Relaxed point defects in TaWTcC2N (Amm2)

Each is one defect in a periodic cell, named by the atoms that it adds and removes. Nearby atoms may have rearranged, and its site needn't be the most stable one. Unless it was free, the lattice is the bulk crystal's, which may come from another functional.

One interstitial H atom (C18HN9Ta9Tc9W9), relaxed in r2SCAN with the lattice free:
55
Lattice="0 8.695 0 -8.4992 -8.695 0 0 13.0425 7.5858" pbc="T T T"
Ta -5.69 -2.929 0.003
Ta -5.69 2.874 0.003
Ta -5.69 -0.027 0.074
C -7.109 -2.927 1.695
C -7.117 -0.027 1.711
C -4.262 -0.027 1.711
C -7.109 2.873 1.695
C -4.27 2.873 1.695
C -1.44 2.87 1.699
C -4.27 5.768 1.695
C -1.44 5.771 1.699
C -1.44 8.668 1.698
Tc -5.69 -1.479 2.509
Tc -5.69 1.424 2.509
Tc -2.855 1.423 2.511
Tc -5.69 4.32 2.498
Tc -2.856 4.32 2.509
Tc -0.024 4.32 2.509
Tc -2.855 7.218 2.511
Tc -0.026 7.218 2.511
Tc -0.026 10.118 2.511
C -7.107 1.42 4.201
C -7.122 4.32 4.171
C -4.257 4.32 4.171
C -7.107 7.221 4.201
C -4.272 7.221 4.201
C -1.44 7.218 4.207
C -4.272 10.115 4.201
C -1.44 10.118 4.207
C -1.44 13.015 4.208
W -5.69 2.825 4.98
W -5.69 5.816 4.98
W -2.856 5.769 5.002
W -5.69 8.668 4.999
W -2.856 8.668 5.001
W -0.024 8.668 5.001
W -2.856 11.567 5.002
W -0.024 11.567 5.002
W -0.024 14.464 5.002
H -5.69 4.32 5.859
N -7.121 5.786 6.711
N -7.108 8.668 6.7
N -4.271 8.668 6.7
N -7.121 11.55 6.711
N -4.259 11.55 6.711
N -1.44 11.569 6.697
N -4.259 14.481 6.711
N -1.44 14.462 6.697
N -1.44 17.363 6.694
Ta -2.854 13.015 7.585
Ta -0.026 13.015 7.585
Ta -2.855 15.915 7.585
Ta -0.026 15.915 7.585
Ta -2.855 18.81 7.585
Ta -0.026 18.81 7.585
